Relaxed structures from a DFT study of these cases:
- H2 adsorbed on a full inhibitor layer of HCOOH (bound by HCOOH + OH* → CHO2* + H2O; 1.4 per nm²) on methylated amorphous SiO2 (a model of SiOCH), with 2.8 Si-CH3 and 1.4 OH per nm²
- the reaction CHO2* + H2 → HCOOH + H* at a full inhibitor layer of HCOOH (bound by HCOOH + OH* → CHO2* + H2O; 1.4 per nm²) on methylated amorphous SiO2 (a model of SiOCH), with 2.8 Si-CH3 and 1.4 OH per nm²

They can include metastable forms and reference structures, such as a clean host or a free molecule. Learned potentials proposed many of the starting structures, and made any amorphous part.

A slab (C6H20O58Si29), relaxed in r2SCAN+rVV10 with the first 34 atoms held:
113
Lattice="12.0481 0 0 -0.1842 12.0409 0 0 0 27.5" pbc="T T F"
H 6.495 8.504 6
H 1.397 2.37 6.221
H 5.891 4.253 6.189
H 11.44 11.547 6.235
O 0.269 11.591 6.618
O 0.771 2.226 6.933
O 8.161 3.645 7.092
H 10.633 4.226 7.212
Si 6.606 3.958 7.436
Si 6.571 8.685 7.449
Si 0.771 0.764 7.654
O 7.192 10.182 7.743
H 2.94 4.14 7.884
Si 9.444 3.98 8.027
O 5.941 2.668 8.148
O 7.549 7.546 8.092
O 5.076 8.57 8.086
O 2.237 0.405 8.21
O 6.488 5.182 8.481
O 9.145 0.083 8.704
O 11.695 0.874 8.784
O 9.067 5.368 8.81
O 3.884 10.753 8.875
O 9.703 2.679 8.951
Si 7.654 6.183 8.968
Si 7.948 10.878 9
Si 3.326 0.06 9.347
Si 10.2 1.178 9.301
Si 4.285 9.267 9.312
O 8.806 9.659 9.647
O 2.968 8.441 9.835
O 6.863 11.426 10.101
O 5.329 9.28 10.562
O 2.308 11.819 10.685
Si 3.009 4.301 9.327
O 3.027 5.898 9.441
O 4.47 1.162 9.654
Si 5.354 2.514 9.66
O 4.372 3.742 9.989
O 1.79 3.625 10.155
O 7.33 6.434 10.531
Si 2.857 7.018 10.56
O 6.523 2.618 10.787
O 10.311 1.106 10.91
O 1.403 6.791 11.242
Si 9.192 9.485 11.219
O 11.712 3.278 11.535
O 10.659 10.052 11.504
O 4.14 7.016 11.566
Si 1.283 3.328 11.667
O 9.013 7.971 11.737
Si 7.082 11.475 11.71
O 9.002 3.177 11.79
Si 10.425 2.386 11.908
Si 4.973 8.385 11.913
Si 7.562 2.442 12.015
Si 7.692 7.058 11.969
Si 1.997 0.302 12.132
O 7.891 0.861 12.108
O 8.168 10.362 12.097
O 1.961 1.943 12.209
O 0.291 11.869 12.305
O 6.41 7.923 12.518
O 1.641 4.599 12.648
Si 1.122 6.154 12.708
O 5.835 11.217 12.699
Si 11.402 10.671 12.798
O 3.973 9.216 12.867
O 8.052 5.936 13.073
O 2.748 11.593 13.221
O 11.645 6.209 13.272
O 0.221 9.428 13.343
O 10.699 1.895 13.423
O 7.015 2.834 13.492
O 1.883 7.208 13.699
Si 3.345 10.267 13.942
O 10.331 11.327 13.871
Si 1.109 8.513 14.343
Si 5.943 11.223 14.359
Si 10.193 0.773 14.454
H 7.187 9.174 14.59
Si 8.408 5.907 14.661
O 6.159 0.722 14.808
H 8.295 10.514 14.766
O 8.689 1.155 14.884
Si 7.225 1.926 14.853
Si 11.313 6.506 14.875
O 2.266 9.492 14.877
O 4.536 10.673 14.933
O 8.947 4.336 15.003
O 9.722 6.811 14.967
C 7.295 10.171 15.015
O 0.994 0.272 15.265
H 11.734 4.13 15.446
H 6.09 5.723 15.369
H 6.623 7.393 15.402
O 0.046 7.866 15.378
C 6.927 6.373 15.635
H 1.063 5.182 15.739
C -0.023 5.105 15.842
O 10.994 0.957 15.91
C 0.238 0.663 16.109
H 7.2 10.097 16.101
H 9.739 3.038 16.33
C 9.329 4.052 16.264
C 6.755 2.796 16.41
H 6.884 3.87 16.449
H 5.692 2.581 16.541
H 7.113 6.303 16.706
H 11.787 5.153 16.903
H 0.515 0.83 17.159
O 9.229 4.802 17.196
H 7.274 2.36 17.266

A slab (C6H22O58Si29), relaxed in r2SCAN+rVV10 with the first 34 atoms held:
115
Lattice="12.0481 0 0 -0.1842 12.0409 0 0 0 27.5" pbc="T T F"
H 6.495 8.504 6
H 1.397 2.37 6.221
H 5.891 4.253 6.189
H 11.44 11.547 6.235
O 0.269 11.591 6.618
O 0.771 2.226 6.933
O 8.161 3.645 7.092
H 10.633 4.226 7.212
Si 6.606 3.958 7.436
Si 6.571 8.685 7.449
Si 0.771 0.764 7.654
O 7.192 10.182 7.743
H 2.94 4.14 7.884
Si 9.444 3.98 8.027
O 5.941 2.668 8.148
O 7.549 7.546 8.092
O 5.076 8.57 8.086
O 2.237 0.405 8.21
O 6.488 5.182 8.481
O 9.145 0.083 8.704
O 11.695 0.874 8.784
O 9.067 5.368 8.81
O 3.884 10.753 8.875
O 9.703 2.679 8.951
Si 7.654 6.183 8.968
Si 7.948 10.878 9
Si 3.326 0.06 9.347
Si 10.2 1.178 9.301
Si 4.285 9.267 9.312
O 8.806 9.659 9.647
O 2.968 8.441 9.835
O 6.863 11.426 10.101
O 5.329 9.28 10.562
O 2.308 11.819 10.685
Si 3.009 4.302 9.326
O 3.028 5.898 9.44
O 4.471 1.162 9.654
Si 5.354 2.514 9.66
O 4.371 3.741 9.99
O 1.788 3.628 10.154
O 7.331 6.433 10.531
Si 2.858 7.018 10.56
O 6.523 2.618 10.788
O 10.312 1.107 10.91
O 1.403 6.792 11.242
Si 9.191 9.484 11.219
O 11.709 3.283 11.534
O 10.657 10.052 11.504
O 4.14 7.016 11.566
Si 1.281 3.33 11.666
O 9.013 7.971 11.737
Si 7.082 11.475 11.71
O 9 3.178 11.79
Si 10.424 2.388 11.907
Si 4.973 8.385 11.913
Si 7.561 2.441 12.016
Si 7.692 7.058 11.969
Si 1.997 0.303 12.131
O 7.892 0.861 12.107
O 8.167 10.362 12.097
O 1.956 1.943 12.202
O 0.293 11.864 12.305
O 6.41 7.922 12.518
O 1.643 4.599 12.647
Si 1.123 6.154 12.708
O 5.835 11.218 12.7
Si 11.402 10.669 12.798
O 3.972 9.217 12.866
O 8.053 5.937 13.074
O 2.751 11.598 13.22
O 11.647 6.211 13.272
O 0.219 9.423 13.343
O 10.699 1.895 13.421
O 7.016 2.831 13.495
O 1.886 7.208 13.699
Si 3.346 10.269 13.94
O 10.338 11.327 13.876
Si 1.11 8.512 14.342
Si 5.945 11.221 14.36
Si 10.197 0.775 14.454
H 3.633 3.176 14.626
H 7.189 9.17 14.59
Si 8.41 5.906 14.662
O 6.163 0.718 14.813
H 3.614 2.451 14.787
H 8.295 10.512 14.765
O 8.692 1.152 14.883
Si 7.228 1.925 14.857
Si 11.316 6.504 14.876
O 2.262 9.497 14.875
O 4.535 10.673 14.933
O 8.949 4.335 15.002
O 9.725 6.809 14.968
C 7.296 10.168 15.015
O 1.017 0.369 15.238
H 11.737 4.127 15.443
H 6.091 5.723 15.364
H 6.627 7.392 15.412
O 0.049 7.864 15.38
C 6.929 6.369 15.637
H 1.067 5.176 15.734
C -0.019 5.101 15.839
O 10.998 0.964 15.91
C 0.256 0.722 16.094
H 7.202 10.095 16.101
H 9.741 3.036 16.329
C 9.333 4.052 16.263
C 6.767 2.791 16.418
H 6.881 3.868 16.451
H 5.709 2.563 16.563
H 7.112 6.29 16.708
H 11.793 5.148 16.901
H 0.538 0.894 17.141
O 9.237 4.802 17.194
H 7.304 2.366 17.268

A slab (C6H22O58Si29), relaxed in r2SCAN+rVV10 with the first 34 atoms held:
115
Lattice="12.0481 0 0 -0.1842 12.0409 0 0 0 27.5" pbc="T T F"
H 6.495 8.504 6
H 1.397 2.37 6.221
H 5.891 4.253 6.189
H 11.44 11.547 6.235
O 0.269 11.591 6.618
O 0.771 2.226 6.933
O 8.161 3.645 7.092
H 10.633 4.226 7.212
Si 6.606 3.958 7.436
Si 6.571 8.685 7.449
Si 0.771 0.764 7.654
O 7.192 10.182 7.743
H 2.94 4.14 7.884
Si 9.444 3.98 8.027
O 5.941 2.668 8.148
O 7.549 7.546 8.092
O 5.076 8.57 8.086
O 2.237 0.405 8.21
O 6.488 5.182 8.481
O 9.145 0.083 8.704
O 11.695 0.874 8.784
O 9.067 5.368 8.81
O 3.884 10.753 8.875
O 9.703 2.679 8.951
Si 7.654 6.183 8.968
Si 7.948 10.878 9
Si 3.326 0.06 9.347
Si 10.2 1.178 9.301
Si 4.285 9.267 9.312
O 8.806 9.659 9.647
O 2.968 8.441 9.835
O 6.863 11.426 10.101
O 5.329 9.28 10.562
O 2.308 11.819 10.685
Si 3.01 4.301 9.326
O 3.026 5.897 9.441
O 4.47 1.162 9.654
Si 5.354 2.514 9.66
O 4.373 3.743 9.989
O 1.792 3.622 10.154
O 7.331 6.432 10.531
Si 2.856 7.018 10.56
O 6.523 2.616 10.787
O 10.311 1.106 10.91
O 1.401 6.792 11.24
Si 9.192 9.485 11.22
O 11.711 3.28 11.53
O 10.658 10.052 11.509
O 4.139 7.016 11.566
Si 1.281 3.328 11.665
O 9.013 7.971 11.736
Si 7.082 11.475 11.71
O 9 3.179 11.789
Si 10.424 2.388 11.905
Si 4.972 8.385 11.912
Si 7.561 2.441 12.015
Si 7.692 7.058 11.969
Si 1.996 0.3 12.133
O 7.893 0.862 12.108
O 8.166 10.361 12.097
O 1.957 1.942 12.209
O 0.292 11.865 12.31
O 6.409 7.922 12.517
O 1.641 4.598 12.645
Si 1.121 6.153 12.706
O 5.834 11.22 12.699
Si 11.397 10.672 12.806
O 3.973 9.218 12.865
O 8.052 5.94 13.077
O 2.748 11.595 13.223
O 11.645 6.207 13.272
O 10.699 1.9 13.421
O 0.209 9.427 13.358
O 7.011 2.833 13.491
O 1.882 7.208 13.696
Si 3.346 10.266 13.942
O 10.322 11.335 13.869
Si 1.109 8.511 14.345
Si 5.946 11.222 14.359
Si 10.192 0.781 14.453
H 7.219 9.183 14.554
Si 8.406 5.915 14.665
O 6.163 0.719 14.812
H 8.298 10.534 14.8
O 8.691 1.167 14.887
Si 7.223 1.93 14.853
Si 11.314 6.499 14.876
O 2.268 9.487 14.876
O 4.537 10.672 14.932
O 8.937 4.343 15.011
O 9.725 6.813 14.971
C 7.298 10.169 15.011
O 0.97 0.177 15.293
H 6.08 5.762 15.347
H 11.731 4.119 15.431
H 6.644 7.42 15.433
O 0.054 7.854 15.384
C 6.926 6.388 15.638
H 1.059 5.168 15.741
C -0.029 5.09 15.837
O 11 0.977 15.903
C 0.23 0.633 16.119
H 7.18 10.061 16.092
H 9.723 3.043 16.341
C 9.317 4.059 16.273
C 6.745 2.802 16.407
H 6.857 3.879 16.435
H 5.686 2.571 16.544
H 7.101 6.285 16.708
H 10.622 9.703 16.659
H 11.775 5.13 16.897
H 10.209 10.22 16.999
H 0.511 0.827 17.162
O 9.221 4.811 17.204
H 7.274 2.383 17.265

A slab (C6H20O58Si29), relaxed in r2SCAN+rVV10 with the first 34 atoms held:
113
Lattice="12.0481 0 0 -0.1842 12.0409 0 0 0 27.5" pbc="T T F"
H 6.495 8.504 6
H 1.397 2.37 6.221
H 5.891 4.253 6.189
H 11.44 11.547 6.235
O 0.269 11.591 6.618
O 0.771 2.226 6.933
O 8.161 3.645 7.092
H 10.633 4.226 7.212
Si 6.606 3.958 7.436
Si 6.571 8.685 7.449
Si 0.771 0.764 7.654
O 7.192 10.182 7.743
H 2.94 4.14 7.884
Si 9.444 3.98 8.027
O 5.941 2.668 8.148
O 7.549 7.546 8.092
O 5.076 8.57 8.086
O 2.237 0.405 8.21
O 6.488 5.182 8.481
O 9.145 0.083 8.704
O 11.695 0.874 8.784
O 9.067 5.368 8.81
O 3.884 10.753 8.875
O 9.703 2.679 8.951
Si 7.654 6.183 8.968
Si 7.948 10.878 9
Si 3.326 0.06 9.347
Si 10.2 1.178 9.301
Si 4.285 9.267 9.312
O 8.806 9.659 9.647
O 2.968 8.441 9.835
O 6.863 11.426 10.101
O 5.329 9.28 10.562
O 2.308 11.819 10.685
Si 3.009 4.304 9.325
O 3.026 5.9 9.444
O 4.467 1.163 9.656
Si 5.355 2.515 9.662
O 4.371 3.743 9.987
O 1.789 3.626 10.15
O 7.334 6.438 10.531
Si 2.856 7.019 10.564
O 6.515 2.617 10.798
O 10.315 1.105 10.908
O 1.403 6.796 11.248
Si 9.193 9.486 11.217
O 11.708 3.284 11.526
O 10.663 10.063 11.488
O 4.139 7.02 11.57
Si 1.278 3.338 11.662
O 9.015 7.975 11.739
Si 7.087 11.477 11.711
O 8.996 3.182 11.773
Si 10.419 2.392 11.897
Si 4.973 8.388 11.913
Si 7.562 2.443 12.022
Si 7.694 7.059 11.973
Si 2.005 0.313 12.127
O 7.895 0.863 12.106
O 8.178 10.369 12.098
O 1.958 1.95 12.203
O 0.304 11.877 12.351
O 6.41 7.927 12.517
O 1.645 4.602 12.643
Si 1.127 6.157 12.716
O 5.842 11.212 12.701
Si 11.399 10.665 12.79
O 3.961 9.23 12.851
O 8.055 5.938 13.076
O 11.655 6.212 13.285
O 0.224 9.423 13.327
O 2.736 11.622 13.252
O 10.689 1.891 13.403
O 7.036 2.827 13.507
O 1.896 7.216 13.7
Si 3.353 10.276 13.938
O 10.359 11.327 13.884
Si 1.111 8.514 14.338
Si 5.961 11.216 14.364
Si 10.217 0.783 14.464
H 7.221 9.166 14.575
Si 8.415 5.904 14.667
O 6.189 0.712 14.81
H 8.305 10.519 14.801
O 8.717 1.152 14.911
Si 7.25 1.923 14.873
Si 11.317 6.509 14.891
O 2.25 9.522 14.867
O 4.544 10.671 14.927
O 8.965 4.337 15.003
O 9.725 6.818 14.963
C 7.306 10.157 15.02
H 6.568 7.352 15.333
H 6.12 5.662 15.427
O 0.047 7.881 15.375
H 11.76 4.139 15.498
H 0.431 11.736 15.512
C 6.927 6.368 15.633
O 11.111 1.013 15.83
H 1.074 5.209 15.772
C -0.012 5.126 15.871
C 0.308 0.564 16.119
H 7.189 10.062 16.101
C 9.348 4.069 16.273
C 6.77 2.781 16.43
H 9.78 3.065 16.352
H 5.698 2.596 16.538
H 6.932 3.848 16.501
H 7.127 6.38 16.704
H 11.8 5.184 16.932
O 0.984 1.057 16.965
O 9.227 4.83 17.192
H 7.257 2.308 17.286

A slab (C5H20O56Si29), relaxed in r2SCAN+rVV10 with the first 34 atoms held:
110
Lattice="12.0481 0 0 -0.1842 12.0409 0 0 0 27.5" pbc="T T F"
H 6.495 8.504 6
H 1.397 2.37 6.221
H 5.891 4.253 6.189
H 11.44 11.547 6.235
O 0.269 11.591 6.618
O 0.771 2.226 6.933
O 8.161 3.645 7.092
H 10.633 4.226 7.212
Si 6.606 3.958 7.436
Si 6.571 8.685 7.449
Si 0.771 0.764 7.654
O 7.192 10.182 7.743
H 2.94 4.14 7.884
Si 9.444 3.98 8.027
O 5.941 2.668 8.148
O 7.549 7.546 8.092
O 5.076 8.57 8.086
O 2.237 0.405 8.21
O 6.488 5.182 8.481
O 9.145 0.083 8.704
O 11.695 0.874 8.784
O 9.067 5.368 8.81
O 3.884 10.753 8.875
O 9.703 2.679 8.951
Si 7.654 6.183 8.968
Si 7.948 10.878 9
Si 3.326 0.06 9.347
Si 10.2 1.178 9.301
Si 4.285 9.267 9.312
O 8.806 9.659 9.647
O 2.968 8.441 9.835
O 6.863 11.426 10.101
O 5.329 9.28 10.562
O 2.308 11.819 10.685
Si 3.01 4.303 9.326
O 3.031 5.899 9.442
O 4.469 1.162 9.656
Si 5.356 2.514 9.662
O 4.371 3.741 9.989
O 1.788 3.63 10.152
O 7.332 6.438 10.531
Si 2.858 7.018 10.561
O 6.519 2.617 10.793
O 10.314 1.103 10.909
O 1.403 6.793 11.242
Si 9.196 9.487 11.216
O 11.708 3.278 11.529
O 10.665 10.06 11.486
O 4.139 7.019 11.57
Si 1.276 3.335 11.663
O 9.017 7.974 11.737
Si 7.086 11.475 11.71
O 9 3.177 11.782
Si 10.422 2.382 11.911
Si 4.973 8.388 11.912
Si 7.564 2.441 12.019
Si 7.694 7.062 11.97
Si 2.001 0.31 12.128
O 7.892 0.861 12.108
O 8.173 10.363 12.096
O 1.961 1.949 12.203
O 0.302 11.875 12.348
O 6.41 7.927 12.518
O 1.639 4.602 12.646
Si 1.123 6.158 12.709
O 5.839 11.213 12.701
Si 11.392 10.668 12.794
O 3.964 9.229 12.853
O 8.054 5.942 13.076
O 2.738 11.62 13.249
O 11.649 6.216 13.275
O 0.22 9.423 13.327
O 10.694 1.894 13.42
O 7.027 2.828 13.501
O 1.889 7.215 13.696
Si 3.351 10.274 13.937
O 10.337 11.323 13.867
Si 1.108 8.517 14.335
Si 5.956 11.219 14.36
Si 10.237 0.779 14.497
H 7.198 9.166 14.59
Si 8.412 5.91 14.663
O 6.177 0.715 14.812
H 8.302 10.51 14.757
O 8.711 1.159 14.911
Si 7.247 1.921 14.863
Si 11.317 6.513 14.879
O 2.255 9.514 14.867
O 4.541 10.671 14.928
O 8.957 4.34 15
O 9.725 6.816 14.968
C 7.306 10.164 15.013
H 6.091 5.735 15.363
H 6.641 7.4 15.429
O 0.049 7.876 15.376
H 11.749 4.14 15.453
C 6.934 6.372 15.642
H 11.06 0.906 15.707
H 1.072 5.198 15.742
C -0.014 5.117 15.847
H 7.217 10.094 16.099
H 9.752 3.039 16.319
C 9.341 4.054 16.258
C 6.758 2.797 16.411
H 5.689 2.598 16.522
H 6.901 3.869 16.456
H 7.117 6.281 16.712
H 11.798 5.163 16.909
O 9.244 4.799 17.194
H 7.252 2.352 17.277
